Relaxed structures: amorphous Zn73Hf20Ga7 oxide

A learned potential made each cell by melting and quenching, and DFT then relaxed it at 0 K.

A cell of the glass, with its volume free (Ga4Hf9O57Zn33), relaxed in r2SCAN+rVV10:
103
Lattice="10.7869 0 0 0 10.7869 0 0 0 10.7869" pbc="T T T"
O 7.054 0.937 0.019
Hf 0.897 9.367 0.101
Zn 5.348 8.483 0.191
Hf 2.476 6.377 0.326
O 7.21 7.899 0.28
Ga 0.75 3.212 0.483
O 0.508 7.414 0.542
O 3.572 4.582 0.776
Ga 5.338 5.19 0.793
O 9.584 10.192 0.812
Zn 3.804 2.649 0.963
O 0.898 4.955 1.014
O 10.215 2.065 1.095
O 6.043 3.286 1.092
Zn 6.048 0.638 1.622
O 8.721 5.427 1.565
O 1.947 2.495 1.7
Zn 10.449 6.249 1.919
Zn 7.512 6.967 1.907
O 5.094 9.376 1.902
O 1.61 10.132 1.909
O 4.372 1.328 2.231
Zn 7.446 3.987 2.314
Zn 0.747 1.189 2.43
O 6.075 5.661 2.435
O 2.808 6.577 2.361
Zn 3.479 10.392 2.438
Zn 2.098 4.471 2.6
Zn 8.757 10.133 2.6
O 7.092 0.13 3.216
O 7.827 8.384 3.217
Zn 0.575 9.163 3.302
O 10.596 7.434 3.487
O 8.285 2.931 3.61
Zn 4.487 5.685 3.58
O 10.409 0.154 3.668
Hf 5.939 9.21 3.841
Zn 4.275 2.249 3.963
O 3.462 4.092 3.986
O 0.585 4.271 3.986
Zn 2.795 7.643 3.964
O 4.767 7.489 4.327
O 4.315 10.38 4.351
Zn 7.369 1.499 4.599
O 2.384 1.639 4.726
Zn 8.9 7.723 4.661
O 1.88 9.193 4.755
Zn 8.925 4.095 4.883
Zn 0.264 6.003 4.934
O 5.697 2.242 5.217
O 2.16 6.442 5.345
Ga 10.42 0.801 5.419
Hf 1.794 3.503 5.389
O 9.111 5.925 5.383
O 6.534 8.97 5.732
Hf 2.931 10.686 5.767
O 8.683 0.777 5.947
Zn 4.94 7.942 6.273
Zn 0.723 8.548 6.266
O 9.547 8.556 6.32
O 0.359 2.291 6.37
Zn 6.197 3.248 6.686
O 8.151 3.716 6.717
O 0.692 4.875 6.738
O 0.759 10.587 6.658
O 3.129 4.055 6.835
O 3.776 9.384 6.966
Zn 7.612 8.354 7.164
Zn 8.557 5.559 7.271
Hf 2.441 5.966 7.276
O 2.965 1.213 7.549
Zn 8.498 1.978 7.476
O 7.021 6.636 7.725
O 4.28 6.793 7.73
Zn 9.59 9.943 7.74
O 1.511 7.746 7.777
Hf 1.02 1.308 8.176
O 6.659 1.706 8.197
Zn 3.821 2.956 8.196
O 5.471 4.101 8.289
Zn 0.275 4.448 8.549
Zn 3.369 8.541 8.64
O 7.835 9.635 8.6
O 9.795 0.962 8.689
Ga 5.659 5.99 8.792
Zn 6.304 10.724 8.815
O 9.648 5.706 8.952
Zn 0.181 7.13 9.123
O 1.868 5.645 9.267
O 0.947 2.903 9.434
O 10.328 8.965 9.363
Zn 3.568 0.395 9.504
O 4.839 9.776 9.561
O 1.624 0.133 9.733
O 4.359 2.13 9.907
Hf 6.405 2.945 9.868
O 8.466 3.08 9.982
O 6.654 5.082 10.186
Zn 8.568 8.806 10.246
O 2.603 8.377 10.415
Zn 8.615 5.098 10.451
O 4.615 6.656 10.462
Hf 9.028 1.201 10.572

A cell of the glass, with its volume free (Ga2Hf9O54Zn33), relaxed in r2SCAN+rVV10:
98
Lattice="10.756 0 0 0 10.756 0 0 0 10.756" pbc="T T T"
Zn 8.54 1.965 0.346
O 3.862 10.57 0.437
O 5.912 8.449 0.474
O 2.23 2.561 0.718
O 3.803 5.46 0.786
Hf 2.026 6.651 0.767
O 9.555 3.754 0.984
O 7.17 0.485 1.233
Zn 0.758 3.645 1.477
O 6.376 3.885 1.629
O 7.985 6.737 1.552
O 9.526 9.364 1.569
Zn 0.554 0.478 1.814
O 9.675 1.385 1.909
Zn 8.131 4.882 1.912
O 2.475 8.095 2.048
Ga 3.339 9.744 1.97
O 1.283 5.409 2.218
Zn 6.299 7.815 2.335
Zn 4.714 4.862 2.408
Zn 3.044 2.069 2.518
Zn 9.26 7.687 2.577
O 2.146 0.23 2.795
Hf 8.4 10.661 2.784
Zn 6.293 2.452 2.985
O 0.833 2.908 3.301
O 5.315 6.43 3.33
O 4.55 9.177 3.25
O 7.44 9.042 3.419
O 4.686 1.548 3.497
O 3.479 3.818 3.518
Hf 9.584 2.745 3.59
O 8.76 4.558 3.708
Zn 3.665 7.48 3.655
O 7.839 1.58 3.824
Hf 1.672 4.679 4.142
O 10.084 10.754 4.136
O 9.942 7.362 4.276
Zn 4.669 10.65 4.46
O 6.074 3.526 4.658
Zn 1.542 10.734 4.681
O 2.6 6.399 4.756
Zn 5.894 5.497 5.109
Zn 9.951 9.046 5.135
Zn 6.819 8.628 5.247
Hf 4.176 2.842 5.367
O 0.204 5.159 5.382
O 7.256 6.815 5.388
O 3.091 0.856 5.469
O 9.838 2.609 5.482
Hf 9.008 5.774 5.46
Zn 1.007 7.174 5.681
O 1.106 9.156 5.75
Zn 9.434 0.722 5.936
Zn 7.365 2.846 5.931
O 2.244 3.541 5.915
O 5.466 9.823 6.038
O 4.608 4.678 6.308
O 8.392 9.575 6.308
O 8.005 4.517 6.661
Zn 0.588 2.862 6.75
Zn 3.057 5.48 6.765
O 5.17 1.867 6.895
Zn 6.794 -0.001 7.066
Zn 4.029 0.237 7.096
O 9.783 6.903 7.057
O 0.203 0.859 7.203
O 7.975 1.473 7.153
O 1.775 6.56 7.464
Zn 1.245 10.041 7.521
Zn 8.853 8.452 7.768
Zn 8.445 4.174 8.429
Zn 9.523 1.379 8.476
O 10.275 3.174 8.471
O 0.055 8.816 8.531
O 2.834 10.657 8.542
Zn 5.831 2.012 8.704
Hf 0.299 6.735 8.732
O 5.976 10.742 8.935
O 9.371 5.693 9.387
O 8.27 8.545 9.646
O 7.424 2.948 9.705
Zn 3.518 9.324 9.741
O 4.64 3.116 9.821
O 8.902 0.272 9.942
O 6.367 5.722 9.934
O 1.426 5.177 9.962
O 3.203 7.537 9.996
Zn 10.473 4.189 10.073
Zn 2.534 0.991 10.303
Zn 3.044 4.035 10.335
Zn 7.994 6.706 10.358
Hf 10.233 9.429 10.413
Hf 6.942 9.974 10.445
Ga 6.088 4.017 10.529
Zn 4.936 6.849 10.483
O 0.347 7.535 10.718
O 0.931 10.683 10.744

A cell of the glass, with its volume free (Ga4Hf9O57Zn33), relaxed in r2SCAN+rVV10:
103
Lattice="10.9603 0 0 0 10.9603 0 0 0 10.9603" pbc="T T T"
Zn 4.426 0.44 0.058
Zn 7.843 1.059 0.159
O 10.434 3.728 0.205
O 0.544 8.738 0.452
Zn 1.045 4.833 0.634
O 6.886 2.626 0.881
Zn 7.005 6.374 0.91
O 4.931 6.469 0.926
Zn 0.777 10.546 0.964
O 10.256 0.93 1.053
O 4.434 9.444 1.1
Zn 6.526 9.603 1.115
O 2.567 3.946 1.321
Zn 4.193 4.786 1.533
Zn 1.064 7.45 1.643
O 7.557 0.09 1.791
O 4.09 1.229 1.938
Zn 7.303 3.983 2.343
O 0.352 5.783 2.331
Zn 5.947 1.635 2.362
Hf 4.546 7.85 2.399
Zn 9.776 1.971 2.492
Zn 3.375 10.558 2.474
Zn 2.788 2.588 2.618
O 7.818 5.978 2.645
O 5.364 3.8 2.696
O 2.626 7.445 2.785
O 1.569 10.048 2.81
O 6.413 8.684 2.975
O 9.027 3.516 3.134
Zn 9.666 5.448 3.253
Zn 8.399 10.48 3.33
Zn 1.687 5.665 3.783
O 5.048 6.394 3.777
O 9.818 0.664 3.965
Zn 6.942 7.015 4.037
O 4.078 9.377 4.004
Zn 0.765 0.404 4.116
O 6.326 0.762 4.092
O 1.829 1.948 4.133
O 2.947 4.345 4.227
Hf 2.116 8.691 4.511
Hf 4.952 4.56 4.632
O 0.988 7.12 4.847
Hf 5.913 9.823 4.826
O 6.737 3.64 4.951
Zn 8.731 3.4 5.076
O 8.047 9.709 5.129
O 9.432 5.301 5.26
O 0.853 9.892 5.381
O 4.336 2.705 5.548
O 6.26 7.942 5.703
Zn 9.132 0.244 5.768
Hf 6.139 1.869 5.83
Hf 2.265 3.051 5.844
O 10.879 3.005 6.123
O 8.214 1.898 6.29
O 1.525 4.897 6.336
O 3.144 8.139 6.342
O 5.477 10.929 6.419
O 5.033 5.304 6.552
Zn 1.73 6.821 6.691
Zn 4.821 7.16 6.782
Hf 10.508 4.962 6.862
Zn 7.696 8.527 6.883
O 1.803 1.072 7.076
Zn 0.958 10.154 7.232
O 10.169 0.155 7.387
Ga 0.069 1.772 7.444
O 2.998 3.179 7.781
Zn 4.719 3.89 7.871
O 0.202 6.582 7.9
O 6.163 2.384 7.951
Zn 3.46 9.207 8.13
Zn 8.133 2.574 8.175
O 7.784 7.041 8.189
O 7.303 9.9 8.188
O 9.212 4.218 8.309
Zn 5.769 0.422 8.413
O 1.607 8.986 8.545
O 4.713 7.787 8.794
Zn 6.561 5.815 8.877
Zn 8.986 10.6 8.874
O 3.852 10.921 8.862
Hf 2.634 1.635 9.04
O 0.623 2.6 8.965
O 9.837 8.945 9.275
O 5.011 4.936 9.511
Zn 6.088 8.996 9.481
O 8.998 1.474 9.617
Hf 0.564 7.717 9.642
Ga 8.62 7.681 9.726
Ga 9.298 4.738 10.124
Zn 3.839 6.454 10.087
O 4.173 2.233 10.181
O 9.896 6.48 10.382
O 6.223 10.872 10.371
Ga 10.786 1.951 10.531
Zn 5.688 3.36 10.53
O 7.507 5.029 10.52
O 1.94 6.414 10.544
O 1.504 0.873 10.612
O 7.231 8.091 10.909

A cell of the glass, with its volume free (Ga2Hf9O53Zn32), relaxed in r2SCAN+rVV10:
96
Lattice="10.7201 0 0 0 10.7201 0 0 0 10.7201" pbc="T T T"
O 2.342 0.16 0.228
O 0.8 2.865 0.266
O 5.07 10.207 0.327
Zn 4.804 3.988 0.38
O 10.116 0.092 0.547
O 2.429 8.041 0.622
Ga 10.003 1.84 0.877
O 7.616 9.25 1.072
Zn 2.368 1.734 1.274
Zn 5.61 6.805 1.34
Ga 8.889 6.141 1.44
O 9.971 7.643 1.356
Zn 3.487 9.479 1.364
Zn 0.956 4.276 1.748
Zn 1.12 7.347 1.797
Zn 9.389 9.511 1.797
Zn 6.151 9.931 2.06
O 9.799 4.746 2.214
O 7.251 6.268 2.162
O 5.193 3.861 2.251
O 4.984 8.275 2.32
O 2.112 5.707 2.473
O 9.696 2.058 2.672
O 2.159 2.881 2.75
Zn 3.529 4.424 2.847
O 3.227 10.006 3.383
O 6.025 0.509 3.49
Zn 5.652 2.517 3.488
O 10.265 9.861 3.594
O 0.77 7.693 3.681
Hf 9.395 3.634 3.941
Zn 7.545 6.486 4.016
Zn 4.655 7.772 4.095
Zn 10.23 0.907 4.2
O 7.402 2.891 4.416
O 0.587 4.353 4.396
Hf 1.591 6.103 4.519
Hf 1.608 9.39 4.471
O 3.959 2.036 4.806
O 3.124 4.712 4.809
Hf 4.529 0.013 4.905
O 1.444 0.786 4.882
Hf 1.929 2.754 4.856
O 5.854 6.423 4.892
Zn 7.378 1.057 5.001
O 8.557 5.112 5.016
O 2.924 7.583 5.07
O 10.227 2.431 5.402
O 8.292 7.758 5.449
Zn 9.413 9.296 5.367
O 5.498 8.992 5.502
Zn 4.675 5.223 5.743
O 8.54 0.107 6.123
Zn 7.31 3.995 6.205
O 0.507 9.3 6.196
O 3.072 9.944 6.172
O 5.805 0.856 6.323
O 0.566 6.323 6.443
Zn 9.352 6.267 6.355
Hf 6.561 7.651 6.67
O 2.175 3.078 6.841
Zn 4.47 2.22 6.858
O 5.455 3.886 6.898
Zn 3.592 8.147 6.896
Zn 1.638 0.238 6.984
Zn 10.109 2.261 7.336
Zn 1.431 4.88 7.372
O 7.683 5.998 7.399
O 4.891 6.665 7.374
Zn 7.11 10.609 7.447
O 8.264 2.925 7.578
Zn 0.751 8.044 7.601
O 3.464 1.362 8.283
O 6.811 8.83 8.257
O 0.708 1.102 8.404
O 0.241 3.755 8.409
Zn 4.746 4.978 8.425
O 2.483 7.64 8.389
O 2.841 4.723 8.836
Hf 2.063 2.686 9.022
O 10.563 8.832 9.06
O 6.852 0.73 9.22
Zn 7.397 5.606 9.186
Hf 7.432 2.556 9.274
O 6.191 4.12 9.625
Zn 4.108 0.661 9.948
Zn 0.71 10.333 9.937
Zn 10.229 4.374 10.046
Hf 2.67 6.575 10.029
Zn 10.211 7.396 10.129
Zn 6.795 9.638 10.104
O 8.871 5.878 10.289
O 0.862 5.853 10.514
O 3.523 2.663 10.579
O 8.837 2.872 10.576
O 4.529 5.972 10.715

A cell of the glass, with its volume free (Ga4Hf9O57Zn33), relaxed in r2SCAN+rVV10:
103
Lattice="10.8375 0 0 0 10.8375 0 0 0 10.8375" pbc="T T T"
Zn 3.683 8.972 0.021
Zn 1.304 1.305 0.107
Zn 8.554 8.376 0.224
O 6.822 9.305 0.296
O 7.909 1.108 0.386
O 1.929 10.248 0.528
O 7.726 6.674 0.654
O 4.383 7.162 0.712
Zn 3.851 2.544 0.804
O 3.226 4.355 0.921
O 9.967 9.548 1.142
Hf 6.2 0.336 1.179
O 10.737 1.77 1.276
Zn 9.554 3.386 1.368
Zn 6.121 7.665 1.358
Zn 2.517 6.947 1.451
O 4.504 10.036 1.492
Zn 9.243 0.489 1.696
O 2.453 1.607 1.805
Zn 6.261 3.876 1.767
O 5.448 2.064 2.04
Zn 8.303 6.019 2.42
Hf 2.801 10.524 2.428
O 8.059 4.06 2.549
O 0.194 4.017 2.607
O 1.976 8.643 2.659
Zn 10.835 8.72 2.672
Zn 3.325 4.557 2.839
O 7.071 10.586 2.845
O 10.01 6.882 3.033
Hf 0.91 2.223 3.105
O 2.134 6.068 3.156
O 6.898 7.234 3.181
O 9.431 1.581 3.403
O 5.205 4.52 3.351
Ga 0.378 5.552 3.478
O 1.183 0.208 3.799
Zn 7.609 8.925 3.802
Zn 4.724 2.467 3.896
O 2.74 3.001 3.929
O 4.016 0.302 4.001
Zn 7.901 2.777 4.041
O 9.571 9.325 4.095
Zn 2.656 7.725 4.25
Zn 5.657 6.143 4.298
Zn 5.923 0.066 4.49
Hf 10.036 0.315 4.864
O 6.318 1.949 5.001
O 4.343 7.439 4.975
Zn 9.98 7.483 5.034
O 0.328 2.313 5.186
O 10.691 5.466 5.277
Zn 2.728 0.129 5.436
O 6.489 9.289 5.412
O 1.176 7.87 5.486
Zn 2.238 3.027 5.79
O 8.357 0.417 5.858
O 8.263 3.546 5.89
Zn 10.188 3.746 6.027
O 6.059 5.756 6.249
Zn 1.459 6.109 6.265
O 2.767 4.731 6.434
Hf 5.008 8.401 6.633
O 0.224 10.802 6.56
O 2.423 1.414 6.849
O 9.478 8.141 6.776
O 3.9 10.048 6.754
Zn 0.46 8.961 6.93
Zn 7.932 9.388 6.918
Hf 7.237 1.733 6.973
Ga 7.433 4.843 6.988
Zn 4.422 5.403 7.187
O 5.241 1.715 7.612
O 0.514 3.469 7.801
Hf 0.536 1.395 7.919
O 3.825 7.186 7.877
O 6.57 8.217 7.876
O 9.258 1.999 7.981
O 6.906 3.471 8.174
O 8.659 5.428 8.225
O 1.044 6.202 8.224
O 7.36 0.061 8.284
Zn 9.891 6.87 8.267
Hf 3.793 0.628 8.381
Zn 2.109 4.386 8.391
O 1.525 9.171 8.499
Zn 9.642 3.724 8.844
Ga 2.276 7.484 8.775
O 4.017 4.413 8.911
Ga 5.432 3.127 9.245
O 2.124 1.543 9.264
Zn 6.32 9.483 9.271
O 4.397 9.832 9.344
O 10.616 0.253 9.5
Zn 8.694 0.807 9.517
O 9.867 8.079 9.716
O 4.814 1.63 10.198
Zn 7.803 5.243 10.201
Hf 0.465 9.341 10.291
O 9.407 4.269 10.587
O 1.926 7.694 10.609
O 6.096 4.322 10.686
Zn 4.414 5.425 10.661

A cell of the glass, with its volume free (Ga2Hf9O53Zn32), relaxed in r2SCAN+rVV10:
96
Lattice="10.7583 0 0 0 10.7583 0 0 0 10.7583" pbc="T T T"
O 1.018 4.009 0.026
Zn 7.056 6.63 0.085
Zn 6.988 9.64 0.176
Zn 7.814 1.809 0.286
O 5.196 6.078 0.329
O 9.052 6.519 0.51
O 4.271 3.352 0.621
O 7.214 3.652 0.571
Zn 0.06 2.608 0.923
Hf 0.268 5.679 1.078
O 9.069 9.674 1.206
O 3.16 0.261 1.34
Zn 3.752 5.073 1.326
O 6.095 0.165 1.363
O 6.727 8.117 1.536
Zn 3.631 2.039 1.73
O 2.114 5.949 1.679
O 10.008 4.154 2.148
Hf 8.649 7.81 2.092
Ga 4.628 10.159 2.103
O 0.503 1.338 2.297
O 8.36 1.705 2.262
Hf 7.908 3.91 2.533
Zn 1.837 10.523 2.548
O 10.432 6.949 2.609
Hf 9.674 0.166 2.879
O 7.721 5.939 2.913
Zn 5.697 7.255 2.91
O 3.977 8.627 2.856
Zn 6.507 1.231 3.033
Zn 2.942 7.015 2.993
O 4.564 5.712 3.079
O 0.426 9.483 3.126
O 3.173 3.082 3.301
O 6.121 3.234 3.261
O 4.728 0.364 3.758
Zn 1.609 2.118 3.916
O 8.821 8.956 3.852
Zn 10.363 4.428 4.19
Hf 4.543 4.066 4.311
Hf 0.066 7.913 4.422
O 8.506 3.717 4.519
O 1.803 7.099 4.469
O 2.123 0.353 4.633
O 6.329 7.936 4.64
Zn 3.5 9.71 4.635
O 9.847 0.837 4.721
O 7.172 0.439 4.834
Zn 7.971 5.793 4.87
O 0.942 3.463 5.065
Ga 7.413 9.357 5.063
O 9.901 6.167 5.189
Zn 8.485 1.958 5.447
Zn 5.358 0.967 5.495
Zn 0.555 0.084 5.728
O 4.096 5.446 5.736
O 5.186 2.891 5.909
Zn 5.174 7.056 5.915
O 3.674 8.463 6.017
Zn 2.641 6.671 6.115
O 0.217 8.978 6.134
O 6.923 5.716 6.444
Zn 1.014 2.753 6.779
O 7.745 8.977 6.831
Zn 10.401 5.694 7.029
Zn 6.679 3.862 7.072
O 8.021 2.328 7.294
O 4.982 0.466 7.357
Zn 9.577 8.982 7.397
O 0.269 1.045 7.488
Zn 4.141 2.386 7.593
O 1.549 6.235 7.602
Zn 4.19 9.455 7.631
O 9.306 6.978 7.936
Hf 7.276 7.195 7.945
O 10.678 4.021 7.98
O 5.28 7.806 7.996
O 2.438 2.946 8.072
Zn 6.678 1.085 8.205
Zn 9.63 2.398 8.439
Zn 1.25 10.57 8.476
O 5.734 2.888 8.633
Zn 1.597 7.797 8.835
O 2.617 9.365 8.797
Hf 1.734 4.62 9
O 6.765 5.549 9.082
O 10.472 9.331 9.137
O 3.671 5.05 9.277
Zn 4.574 6.696 9.31
O 7.585 8.217 9.687
O 7.542 0.383 9.751
Zn 9.714 7.558 9.765
O 0.756 6.536 10.033
Hf 5.606 4.16 10.152
Zn 9.456 10.583 10.17
O 9.76 1.768 10.284
